Relaxed structures from a DFT study of these cases:
- MoF6 adsorbed on a full inhibitor layer of butanal (bound by butanal → C4H7O* + ½ H2; 5.6 per nm²) on bare TiN(100)
- the reaction MoF6 → MoF6* (between the inhibitors) at a full inhibitor layer of butanal (bound by butanal → C4H7O* + ½ H2; 5.6 per nm²) on bare TiN(100)
- the reaction [C4H7O]* + MoF6 → F* + [C4H7O]MoF5* at a full inhibitor layer of butanal (bound by butanal → C4H7O* + ½ H2; 5.6 per nm²) on bare TiN(100)
- MoF6 adsorbed on a full inhibitor layer of butanal (bound by butanal → C4H7O* + ½ H2; 5.6 per nm²), less one molecule per cell, on bare TiN(100)
- the reaction [C4H7O]* + MoF6 → F* + [C4H7O]MoF5* at a full inhibitor layer of butanal (bound by butanal → C4H7O* + ½ H2; 5.6 per nm²), less one molecule per cell, on bare TiN(100)
- the reaction MoF6 → MoF6* (between the inhibitors) at a full inhibitor layer of butanal (bound by butanal → C4H7O* + ½ H2; 5.6 per nm²), less one molecule per cell, on bare TiN(100)

They can include metastable forms and reference structures, such as a clean host or a free molecule. Learned potentials proposed many of the starting structures, and made any amorphous part.

A slab (C40F6H70MoN80O10Ti80), relaxed in r2SCAN+rVV10 with the first 80 atoms held:
287
Lattice="13.3585 0 0 0 13.3585 0 0 0 30" pbc="T T F"
N 0 0 6
N 6.679 0 6
Ti 4.676 0.668 6
Ti 11.355 0.668 6
N 2.672 1.336 6
N 9.351 1.336 6
Ti 0.668 2.004 6
Ti 7.347 2.004 6
N 5.343 2.672 6
N 12.023 2.672 6
Ti 3.34 3.34 6
Ti 10.019 3.34 6
N 1.336 4.008 6
N 8.015 4.008 6
Ti 6.011 4.676 6
Ti 12.691 4.676 6
N 4.008 5.343 6
N 10.687 5.343 6
Ti 2.004 6.011 6
Ti 8.683 6.011 6
N 0 6.679 6
N 6.679 6.679 6
Ti 4.676 7.347 6
Ti 11.355 7.347 6
N 2.672 8.015 6
N 9.351 8.015 6
Ti 0.668 8.683 6
Ti 7.347 8.683 6
N 5.343 9.351 6
N 12.023 9.351 6
Ti 3.34 10.019 6
Ti 10.019 10.019 6
N 1.336 10.687 6
N 8.015 10.687 6
Ti 6.011 11.355 6
Ti 12.691 11.355 6
N 4.008 12.023 6
N 10.687 12.023 6
Ti 2.004 12.691 6
Ti 8.683 12.691 6
Ti 0 0 8.112
Ti 6.679 0 8.112
N 4.676 0.668 8.112
N 11.355 0.668 8.112
Ti 2.672 1.336 8.112
Ti 9.351 1.336 8.112
N 0.668 2.004 8.112
N 7.347 2.004 8.112
Ti 5.343 2.672 8.112
Ti 12.023 2.672 8.112
N 3.34 3.34 8.112
N 10.019 3.34 8.112
Ti 1.336 4.008 8.112
Ti 8.015 4.008 8.112
N 6.011 4.676 8.112
N 12.691 4.676 8.112
Ti 4.008 5.343 8.112
Ti 10.687 5.343 8.112
N 2.004 6.011 8.112
N 8.683 6.011 8.112
Ti 0 6.679 8.112
Ti 6.679 6.679 8.112
N 4.676 7.347 8.112
N 11.355 7.347 8.112
Ti 2.672 8.015 8.112
Ti 9.351 8.015 8.112
N 0.668 8.683 8.112
N 7.347 8.683 8.112
Ti 5.343 9.351 8.112
Ti 12.023 9.351 8.112
N 3.34 10.019 8.112
N 10.019 10.019 8.112
Ti 1.336 10.687 8.112
Ti 8.015 10.687 8.112
N 6.011 11.355 8.112
N 12.691 11.355 8.112
Ti 4.008 12.023 8.112
Ti 10.687 12.023 8.112
N 2.004 12.691 8.112
N 8.683 12.691 8.112
N 6.674 0.002 10.235
Ti 4.651 0.646 10.22
Ti 11.352 0.685 10.219
N 9.351 1.336 10.241
Ti 0.679 1.998 10.208
Ti 7.371 2.032 10.21
N 5.341 2.664 10.242
Ti 3.34 3.362 10.219
Ti 10.021 3.355 10.217
Ti 6.004 4.675 10.218
Ti 12.684 4.699 10.232
Ti 2.002 5.994 10.227
Ti 8.715 6.01 10.226
N 6.689 6.686 10.242
Ti 4.67 7.349 10.215
N 2.662 8.025 10.248
Ti 0.629 8.67 10.23
Ti 7.353 8.719 10.225
Ti 3.362 10.046 10.229
Ti 10.017 9.983 10.23
Ti 6.001 11.322 10.215
Ti 12.689 11.34 10.225
N 10.683 12.017 10.235
Ti 2.009 12.689 10.217
Ti 8.674 12.669 10.208
N 13.356 13.353 10.246
N 2.674 1.34 10.252
N 12.028 2.677 10.255
N 1.33 4.005 10.262
N 8.016 4.018 10.266
N 4.007 5.348 10.26
N 10.693 5.349 10.266
N 0.003 6.679 10.273
Ti 11.36 7.348 10.25
N 9.348 8.009 10.276
N 5.342 9.344 10.265
N 12.016 9.346 10.273
N 1.336 10.68 10.259
N 8.017 10.689 10.263
N 4.01 12.023 10.264
Ti 6.68 0.01 12.202
N 0.669 1.981 12.232
Ti 5.348 2.689 12.242
Ti 6.66 6.668 12.21
Ti 2.682 8.025 12.218
Ti 10.687 12.038 12.21
Ti 13.342 0.024 12.346
N 4.69 0.686 12.33
N 11.336 0.657 12.324
Ti 9.341 1.334 12.302
N 7.326 1.989 12.285
Ti 12.03 2.645 12.345
N 3.351 3.337 12.297
N 10.044 3.338 12.263
N 6.032 4.678 12.314
N 12.703 4.669 12.279
N 2.029 6.008 12.32
N 8.662 6.003 12.301
N 4.669 7.342 12.295
N 11.361 7.343 12.304
N 0.673 8.699 12.332
N 7.335 8.687 12.291
N 3.324 10.017 12.332
N 10.005 10.027 12.307
Ti 1.305 10.727 12.286
N 6.014 11.364 12.276
N 12.668 11.363 12.306
N 2.006 12.682 12.274
N 8.683 12.712 12.302
Ti 2.681 1.314 12.353
Ti 1.345 3.985 12.37
Ti 8.013 4.004 12.466
Ti 10.711 5.333 12.549
Ti 3.991 5.352 12.543
Ti 4.03 12.022 12.524
Ti 0.019 6.673 12.586
Ti 9.321 8.019 12.552
Ti 5.356 9.337 12.56
Ti 12.008 9.341 12.56
Ti 8.009 10.723 12.551
F 2.389 1.345 14.301
F 12.342 2.427 14.297
F 1.17 3.604 14.305
O 8.246 3.635 14.338
O 10.792 5.339 14.347
O 0.102 0.118 14.416
O 4.207 5.227 14.361
O 0.272 6.641 14.373
O 9.096 7.883 14.374
O 5.294 9.25 14.359
O 11.815 9.362 14.379
O 7.95 10.896 14.356
O 4.11 12.166 14.351
H 2.087 11.795 14.642
C 9.132 2.723 14.703
H 7.869 1.043 14.822
H 8.232 6.077 14.812
C 8.901 1.389 14.857
H 10.141 3.103 14.877
H 10.913 0.664 15.006
C 0.108 12.262 15.045
C 5.134 4.617 15.109
H 10.284 10.516 15.108
C 1.154 11.424 15.056
H 4.989 0.463 15.187
C 8.475 7.06 15.227
H 2.019 7.326 15.226
H 6.041 5.206 15.271
C 1.206 6.602 15.34
H 9.665 12.798 15.251
Mo 0.693 1.895 15.43
C 11.097 9.845 15.396
C 4.358 12.954 15.402
C 9.94 0.479 15.468
H 4.076 2.86 15.54
H 0.447 9.447 15.498
C 11.081 5.836 15.553
H 11.306 6.902 15.554
C 4.818 9.409 15.593
C 7.592 10.652 15.615
H 12.532 12.031 15.557
C 5.011 3.4 15.659
H 2.165 9.687 15.73
H 7.558 9.596 15.867
C 1.189 10.158 15.87
H 4.711 10.446 15.896
H 4.632 7.379 16.083
H 7.288 12.639 16.237
C 1.189 5.724 16.345
F 2.089 2.638 16.417
H 7.009 3.324 16.392
H 0.362 5.023 16.395
C 4.497 8.406 16.417
C 8.22 7.317 16.516
C 7.275 11.588 16.518
H 6.136 1.818 16.569
F 12.861 2.726 16.616
C 6.031 2.906 16.639
H 10.879 4.042 16.608
C 3.84 12.733 16.614
F 0.809 0.532 16.726
C 11.087 5.103 16.669
C 11.333 9.555 16.681
H 3.181 11.879 16.725
H 8.543 8.259 16.947
H 12.124 8.849 16.917
C 10.071 0.672 16.981
H 7.758 5.311 17.043
H 3.074 6.303 17.131
H 10.427 1.68 17.201
H 2.717 4.596 17.243
H 6.446 6.441 17.304
C 2.278 5.592 17.353
C 7.533 6.322 17.4
C 0.95 10.397 17.366
H 10.79 13.325 17.403
H 9.113 0.525 17.482
H 9.69 10.659 17.461
H 0.044 10.981 17.525
H 3.553 1.224 17.612
C 4.03 0.258 17.807
H 2.87 8.32 17.785
C 3.909 8.669 17.766
C 10.635 10.236 17.815
H 1.773 10.944 17.825
H 0.841 9.447 17.895
H 3.864 9.751 17.926
C 6.832 11.233 17.901
H 5.094 0.465 17.961
C 11.428 5.673 18.011
H 12.454 6.058 18.001
H 5.74 11.332 17.961
C 5.665 3.288 18.078
H 7.047 10.174 18.084
H 11.24 11.094 18.141
H 5.648 4.375 18.181
H 10.798 6.547 18.21
H 4.675 2.919 18.35
H 6.39 2.885 18.79
C 1.794 5.753 18.794
H 4.723 6.928 18.784
H 9.776 8.49 18.788
H 7.217 13.152 18.838
H 11.949 3.796 18.946
C 7.89 6.441 18.877
C 4.663 8.011 18.918
H 1.017 5.02 19.023
H 1.375 6.749 18.965
H 5.682 8.394 18.983
C 10.414 9.34 19.029
H 8.542 12.003 19.012
C 7.455 12.097 18.995
H 2.352 12.913 18.971
C 11.286 4.645 19.125
H 8.94 6.212 19.058
C 3.432 13.025 19.077
H 10.264 4.258 19.174
H 7.701 7.451 19.246
H 3.857 12.042 19.301
H 11.365 8.944 19.395
H 2.613 5.604 19.501
H 7.29 5.754 19.477
H 9.946 9.894 19.846
H 3.619 0.314 19.936
H 4.163 8.201 19.87
H 7.072 11.815 19.978
H 11.53 5.072 20.099

A slab (C40F6H70MoN80O10Ti80, net moment 2 μB), relaxed in r2SCAN+rVV10 with the first 80 atoms held:
287
Lattice="13.3585 0 0 0 13.3585 0 0 0 30" pbc="T T F"
N 0 0 6
N 6.679 0 6
Ti 4.676 0.668 6
Ti 11.355 0.668 6
N 2.672 1.336 6
N 9.351 1.336 6
Ti 0.668 2.004 6
Ti 7.347 2.004 6
N 5.343 2.672 6
N 12.023 2.672 6
Ti 3.34 3.34 6
Ti 10.019 3.34 6
N 1.336 4.008 6
N 8.015 4.008 6
Ti 6.011 4.676 6
Ti 12.691 4.676 6
N 4.008 5.343 6
N 10.687 5.343 6
Ti 2.004 6.011 6
Ti 8.683 6.011 6
N 0 6.679 6
N 6.679 6.679 6
Ti 4.676 7.347 6
Ti 11.355 7.347 6
N 2.672 8.015 6
N 9.351 8.015 6
Ti 0.668 8.683 6
Ti 7.347 8.683 6
N 5.343 9.351 6
N 12.023 9.351 6
Ti 3.34 10.019 6
Ti 10.019 10.019 6
N 1.336 10.687 6
N 8.015 10.687 6
Ti 6.011 11.355 6
Ti 12.691 11.355 6
N 4.008 12.023 6
N 10.687 12.023 6
Ti 2.004 12.691 6
Ti 8.683 12.691 6
Ti 0 0 8.112
Ti 6.679 0 8.112
N 4.676 0.668 8.112
N 11.355 0.668 8.112
Ti 2.672 1.336 8.112
Ti 9.351 1.336 8.112
N 0.668 2.004 8.112
N 7.347 2.004 8.112
Ti 5.343 2.672 8.112
Ti 12.023 2.672 8.112
N 3.34 3.34 8.112
N 10.019 3.34 8.112
Ti 1.336 4.008 8.112
Ti 8.015 4.008 8.112
N 6.011 4.676 8.112
N 12.691 4.676 8.112
Ti 4.008 5.343 8.112
Ti 10.687 5.343 8.112
N 2.004 6.011 8.112
N 8.683 6.011 8.112
Ti 0 6.679 8.112
Ti 6.679 6.679 8.112
N 4.676 7.347 8.112
N 11.355 7.347 8.112
Ti 2.672 8.015 8.112
Ti 9.351 8.015 8.112
N 0.668 8.683 8.112
N 7.347 8.683 8.112
Ti 5.343 9.351 8.112
Ti 12.023 9.351 8.112
N 3.34 10.019 8.112
N 10.019 10.019 8.112
Ti 1.336 10.687 8.112
Ti 8.015 10.687 8.112
N 6.011 11.355 8.112
N 12.691 11.355 8.112
Ti 4.008 12.023 8.112
Ti 10.687 12.023 8.112
N 2.004 12.691 8.112
N 8.683 12.691 8.112
N 6.674 0.002 10.235
Ti 4.651 0.647 10.217
Ti 11.353 0.688 10.212
N 9.351 1.336 10.242
Ti 0.679 1.999 10.209
Ti 7.371 2.032 10.21
N 5.341 2.665 10.243
Ti 3.339 3.361 10.218
Ti 10.022 3.356 10.218
Ti 6.004 4.674 10.218
Ti 12.684 4.696 10.233
Ti 2 5.993 10.225
Ti 8.714 6.01 10.227
N 6.688 6.686 10.242
Ti 4.67 7.35 10.215
N 2.661 8.025 10.249
Ti 0.629 8.672 10.23
Ti 7.353 8.719 10.224
Ti 3.358 10.047 10.23
Ti 10.017 9.982 10.229
Ti 6 11.321 10.215
Ti 12.691 11.341 10.224
N 10.684 12.018 10.234
Ti 2.01 12.687 10.215
Ti 8.674 12.669 10.208
N 13.356 13.354 10.246
N 2.675 1.339 10.255
N 12.028 2.677 10.259
N 1.33 4.005 10.267
N 8.017 4.018 10.267
N 4.007 5.348 10.26
N 10.694 5.35 10.265
N 0.002 6.679 10.272
Ti 11.36 7.347 10.251
N 9.348 8.009 10.275
N 5.341 9.344 10.264
N 12.015 9.346 10.273
N 1.335 10.68 10.263
N 8.017 10.69 10.262
N 4.011 12.022 10.263
Ti 6.681 0.009 12.201
N 0.67 1.979 12.234
Ti 5.351 2.687 12.244
Ti 6.661 6.668 12.21
Ti 2.682 8.027 12.219
Ti 10.686 12.037 12.208
N 4.69 0.686 12.325
N 11.336 0.656 12.311
Ti 9.338 1.334 12.303
N 7.326 1.989 12.286
N 3.349 3.335 12.291
N 10.047 3.337 12.263
N 6.034 4.677 12.311
N 12.704 4.668 12.278
N 2.029 6.007 12.318
N 8.661 6.004 12.301
N 4.669 7.342 12.296
N 11.359 7.345 12.302
N 0.673 8.7 12.333
N 7.334 8.687 12.29
N 3.323 10.017 12.332
N 10.004 10.027 12.305
Ti 1.302 10.726 12.303
N 6.014 11.364 12.275
N 12.665 11.364 12.302
N 2.01 12.683 12.261
N 8.683 12.713 12.302
Ti 13.344 0.02 12.36
Ti 2.683 1.313 12.372
Ti 12.029 2.644 12.373
Ti 1.342 3.986 12.398
Ti 8.011 4.004 12.47
Ti 3.99 5.354 12.541
Ti 4.032 12.02 12.526
Ti 10.711 5.335 12.554
Ti 0.02 6.674 12.589
Ti 9.318 8.019 12.555
Ti 5.357 9.334 12.563
Ti 12.003 9.34 12.563
Ti 8.009 10.724 12.552
F 2.428 1.315 14.29
F 12.307 2.431 14.29
O 8.251 3.634 14.338
F 1.194 3.652 14.298
O 10.795 5.353 14.347
O 4.114 12.168 14.346
O 0.111 0.079 14.375
O 4.213 5.216 14.354
O 0.277 6.647 14.371
O 9.085 7.88 14.374
O 5.293 9.25 14.359
O 11.806 9.365 14.377
O 7.949 10.895 14.355
H 2.098 11.745 14.591
C 9.141 2.725 14.704
H 7.885 1.04 14.815
H 8.253 6.058 14.804
C 8.916 1.389 14.853
H 10.146 3.11 14.884
H 10.928 0.656 14.985
C 1.162 11.38 15.003
C 0.129 12.24 15.02
C 5.137 4.589 15.092
H 10.283 10.523 15.115
H 5.002 0.444 15.207
H 6.055 5.162 15.244
C 8.467 7.046 15.22
H 2.024 7.335 15.224
H 9.675 12.798 15.249
C 1.216 6.605 15.336
C 11.092 9.847 15.398
C 4.36 12.942 15.409
C 9.959 0.478 15.458
Mo 0.709 1.9 15.471
H 4.047 2.854 15.539
H 0.457 9.407 15.475
C 4.995 3.375 15.643
C 11.08 5.854 15.555
H 11.274 6.925 15.557
C 4.822 9.405 15.597
C 7.592 10.656 15.615
H 12.57 12.019 15.566
H 2.173 9.654 15.707
C 1.195 10.125 15.84
H 7.55 9.6 15.866
H 4.713 10.442 15.902
H 4.645 7.375 16.082
H 7.308 12.645 16.237
C 1.209 5.713 16.329
H 6.992 3.278 16.384
H 0.385 5.007 16.376
C 4.508 8.4 16.42
F 2.129 2.553 16.509
C 8.185 7.3 16.504
C 7.284 11.594 16.518
H 6.102 1.782 16.559
C 6.009 2.87 16.626
H 10.954 4.043 16.592
C 3.826 12.712 16.612
F 12.904 2.817 16.655
C 11.12 5.111 16.663
C 11.329 9.549 16.681
H 3.153 11.867 16.702
F 0.666 0.504 16.783
H 8.479 8.249 16.941
H 12.12 8.84 16.912
C 10.113 0.677 16.967
H 7.721 5.286 16.991
H 3.093 6.291 17.118
H 10.48 1.684 17.177
H 2.757 4.575 17.162
C 2.309 5.561 17.318
H 6.423 6.418 17.31
C 0.953 10.379 17.332
C 7.51 6.289 17.378
H 10.838 13.331 17.38
H 9.162 0.538 17.484
H 9.697 10.665 17.462
H 0.053 10.973 17.485
H 3.533 1.185 17.632
C 4.011 0.219 17.819
H 2.886 8.308 17.793
C 3.925 8.658 17.772
C 10.634 10.225 17.818
H 1.778 10.924 17.789
H 0.836 9.435 17.869
H 3.879 9.739 17.936
C 6.841 11.244 17.902
H 5.075 0.423 17.981
C 11.469 5.672 18.006
H 12.498 6.052 17.99
H 5.75 11.35 17.963
C 5.634 3.257 18.061
H 7.05 10.184 18.086
H 5.631 4.343 18.165
H 10.845 6.547 18.215
H 11.249 11.071 18.157
H 4.637 2.901 18.324
H 6.348 2.844 18.78
C 1.838 5.651 18.769
C 7.904 6.37 18.848
H 4.728 6.911 18.789
H 9.753 8.474 18.76
H 7.238 13.164 18.833
H 11.996 3.788 18.919
C 4.682 7.995 18.919
H 1.072 4.899 18.97
H 8.959 6.144 18.994
H 1.411 6.634 18.99
H 5.706 8.367 18.975
C 10.391 9.318 19.019
H 8.557 12.008 19.007
C 7.47 12.107 18.992
H 2.323 12.866 18.959
C 11.336 4.635 19.114
C 3.403 12.971 19.077
H 10.315 4.25 19.172
H 7.717 7.369 19.249
H 3.823 11.984 19.294
H 7.324 5.662 19.443
H 11.334 8.914 19.396
H 2.666 5.478 19.46
H 9.913 9.866 19.834
H 3.584 0.25 19.944
H 4.192 8.194 19.874
H 7.088 11.83 19.976
H 11.593 5.056 20.088

A slab (C40H70N80O10Ti80), relaxed in r2SCAN+rVV10 with the first 80 atoms held:
280
Lattice="13.3585 0 0 0 13.3585 0 0 0 27.5" pbc="T T F"
N 0 0 6
N 6.679 0 6
Ti 4.676 0.668 6
Ti 11.355 0.668 6
N 2.672 1.336 6
N 9.351 1.336 6
Ti 0.668 2.004 6
Ti 7.347 2.004 6
N 5.343 2.672 6
N 12.023 2.672 6
Ti 3.34 3.34 6
Ti 10.019 3.34 6
N 1.336 4.008 6
N 8.015 4.008 6
Ti 6.011 4.676 6
Ti 12.691 4.676 6
N 4.008 5.343 6
N 10.687 5.343 6
Ti 2.004 6.011 6
Ti 8.683 6.011 6
N 0 6.679 6
N 6.679 6.679 6
Ti 4.676 7.347 6
Ti 11.355 7.347 6
N 2.672 8.015 6
N 9.351 8.015 6
Ti 0.668 8.683 6
Ti 7.347 8.683 6
N 5.343 9.351 6
N 12.023 9.351 6
Ti 3.34 10.019 6
Ti 10.019 10.019 6
N 1.336 10.687 6
N 8.015 10.687 6
Ti 6.011 11.355 6
Ti 12.691 11.355 6
N 4.008 12.023 6
N 10.687 12.023 6
Ti 2.004 12.691 6
Ti 8.683 12.691 6
Ti 0 0 8.112
Ti 6.679 0 8.112
N 4.676 0.668 8.112
N 11.355 0.668 8.112
Ti 2.672 1.336 8.112
Ti 9.351 1.336 8.112
N 0.668 2.004 8.112
N 7.347 2.004 8.112
Ti 5.343 2.672 8.112
Ti 12.023 2.672 8.112
N 3.34 3.34 8.112
N 10.019 3.34 8.112
Ti 1.336 4.008 8.112
Ti 8.015 4.008 8.112
N 6.011 4.676 8.112
N 12.691 4.676 8.112
Ti 4.008 5.343 8.112
Ti 10.687 5.343 8.112
N 2.004 6.011 8.112
N 8.683 6.011 8.112
Ti 0 6.679 8.112
Ti 6.679 6.679 8.112
N 4.676 7.347 8.112
N 11.355 7.347 8.112
Ti 2.672 8.015 8.112
Ti 9.351 8.015 8.112
N 0.668 8.683 8.112
N 7.347 8.683 8.112
Ti 5.343 9.351 8.112
Ti 12.023 9.351 8.112
N 3.34 10.019 8.112
N 10.019 10.019 8.112
Ti 1.336 10.687 8.112
Ti 8.015 10.687 8.112
N 6.011 11.355 8.112
N 12.691 11.355 8.112
Ti 4.008 12.023 8.112
Ti 10.687 12.023 8.112
N 2.004 12.691 8.112
N 8.683 12.691 8.112
Ti 4.661 0.637 10.219
Ti 11.36 0.667 10.218
N 2.675 1.341 10.235
N 9.353 1.333 10.236
Ti 0.668 1.976 10.224
Ti 7.362 2.029 10.203
N 5.342 2.664 10.235
N 12.025 2.681 10.237
Ti 3.357 3.374 10.212
Ti 10.005 3.359 10.214
N 1.327 4.005 10.239
Ti 6.012 4.673 10.221
Ti 12.674 4.723 10.219
Ti 2.005 6.014 10.228
Ti 8.718 6.004 10.227
N 6.692 6.684 10.241
Ti 4.672 7.346 10.218
Ti 11.36 7.349 10.241
N 2.664 8.03 10.248
Ti 0.63 8.678 10.233
Ti 7.354 8.717 10.224
Ti 3.358 10.046 10.232
Ti 10.022 9.991 10.229
Ti 6.004 11.321 10.212
Ti 12.699 11.356 10.23
N 10.685 12.017 10.232
Ti 1.994 12.677 10.228
Ti 8.672 12.669 10.21
N 6.676 13.357 10.233
N 8.013 4.016 10.268
N 10.691 5.35 10.27
N 4.01 5.351 10.265
N 0.003 6.686 10.278
N 9.35 8.01 10.272
N 5.342 9.343 10.266
N 12.017 9.351 10.274
N 1.336 10.676 10.262
N 8.018 10.688 10.266
N 4.007 12.022 10.266
N 0 13.355 10.268
Ti 6.677 0.007 12.204
Ti 2.67 1.331 12.221
Ti 5.344 2.684 12.234
Ti 12.031 2.654 12.211
Ti 1.351 4.004 12.218
Ti 6.669 6.66 12.21
Ti 2.682 8.02 12.224
Ti 10.689 12.047 12.21
N 4.683 0.689 12.331
N 11.349 0.679 12.339
Ti 9.325 1.33 12.282
N 7.324 1.984 12.273
N 3.335 3.33 12.332
N 10.04 3.334 12.257
N 6.034 4.672 12.321
N 12.707 4.657 12.317
N 2.022 6.011 12.329
N 8.669 5.985 12.308
N 4.674 7.339 12.301
N 11.363 7.342 12.306
N 0.669 8.699 12.339
N 7.337 8.679 12.284
N 3.328 10.019 12.333
N 10.005 10.036 12.297
Ti 1.31 10.709 12.323
N 6.011 11.365 12.283
N 12.668 11.361 12.287
N 2.015 12.705 12.291
N 8.682 12.705 12.305
N 0.674 2.012 12.377
Ti 0.002 0.025 12.49
Ti 8.025 3.992 12.481
Ti 4.007 5.35 12.51
Ti 9.336 8.025 12.511
Ti 5.353 9.338 12.544
Ti 4.034 12.031 12.505
Ti 10.704 5.334 12.554
Ti 0.014 6.688 12.564
Ti 12.003 9.349 12.566
Ti 8.012 10.721 12.555
O 9.116 7.91 14.321
O 8.23 3.525 14.358
O 4.201 5.219 14.373
O 10.789 5.193 14.374
O 0.213 6.628 14.402
O 5.296 9.246 14.351
O 11.779 9.376 14.376
O 7.939 10.834 14.37
O 4.053 12.195 14.364
O 0.044 13.088 14.376
H 2.109 11.38 14.48
C 9.091 2.569 14.662
C 8.833 1.244 14.837
H 10.124 2.895 14.785
H 10.861 0.535 14.876
H 3.961 0.813 14.941
H 7.796 0.912 14.855
H 2.15 6.137 14.889
H 7.18 7.52 14.911
C 1.165 11.034 14.901
C 0.147 11.928 14.996
H 9.625 12.638 14.964
C 5.093 4.513 15.075
H 6.117 4.897 15.059
C 8.238 7.425 15.196
H 10.277 10.518 15.17
C 9.892 0.283 15.318
H 12.474 4.537 15.337
C 1.142 6.263 15.291
C 3.803 13.138 15.276
H 0.427 9.074 15.371
C 11.036 9.771 15.41
C 11.406 4.725 15.46
H 2.151 9.271 15.571
C 4.789 9.291 15.578
C 7.583 10.675 15.642
H 12.647 11.688 15.632
C 1.19 9.769 15.726
H 3.773 3.071 15.804
C 4.808 3.407 15.78
H 4.645 7.222 15.909
H 4.625 10.301 15.947
H 7.8 9.687 16.048
H 6.759 12.581 15.969
H 6.823 3.011 16.299
C 4.491 8.218 16.321
C 8.604 6.905 16.371
C 6.993 11.609 16.398
H 5.748 1.637 16.527
C 3.379 12.869 16.516
C 5.825 2.726 16.643
C 10.766 4.48 16.611
H 9.7 4.678 16.629
C 0.913 6.024 16.589
H 9.668 6.895 16.589
C 11.162 9.301 16.656
C 10.048 0.251 16.837
H 11.9 8.525 16.845
H 3.236 11.826 16.783
H 0.905 0.677 16.982
H 2.947 5.556 16.972
H 13.265 6.141 16.981
H 1.619 3.401 17.053
H 6.642 6.548 17.114
H 10.707 12.792 17.141
H 10.484 1.187 17.189
H 3.256 1.531 17.159
C 0.978 10.005 17.224
H 9.085 0.112 17.329
H 7.748 5.207 17.323
C 7.677 6.303 17.37
H 9.626 10.544 17.435
H 0.068 10.577 17.4
C 3.001 0.536 17.528
C 1.984 5.497 17.489
H 12.077 3.125 17.635
H 2.831 7.999 17.614
C 3.866 8.352 17.669
H 1.809 10.551 17.671
H 0.875 9.055 17.754
C 10.312 9.77 17.791
C 6.541 11.336 17.795
H 5.445 11.401 17.829
C 1.508 0.488 17.873
C 11.384 3.941 17.866
C 1.733 4.052 17.924
H 3.809 9.413 17.932
C 5.679 3.076 18.128
H 9.682 8.938 18.131
H 6.794 10.303 18.058
H 5.761 4.155 18.275
H 1.228 12.864 18.259
H 3.583 0.387 18.447
H 9.656 2.736 18.414
H 11.995 4.714 18.351
H 2.07 6.116 18.39
H 4.712 2.758 18.52
H 2.563 3.675 18.526
H 0.822 3.968 18.518
H 4.685 6.532 18.529
H 1.256 1.234 18.628
H 6.892 13.337 18.564
H 6.458 2.591 18.722
H 11.669 11.191 18.734
C 7.996 6.742 18.797
C 4.586 7.592 18.778
C 7.104 12.3 18.839
C 10.327 3.472 18.863
H 7.842 7.815 18.923
H 5.588 7.991 18.937
H 8.187 12.193 18.933
H 9.041 6.532 19.038
C 11.106 10.291 18.99
H 9.711 4.312 19.193
H 11.822 9.546 19.344
H 7.369 6.222 19.525
H 10.782 3.021 19.746
H 4.038 7.664 19.72
H 10.439 10.537 19.819
H 6.659 12.118 19.819
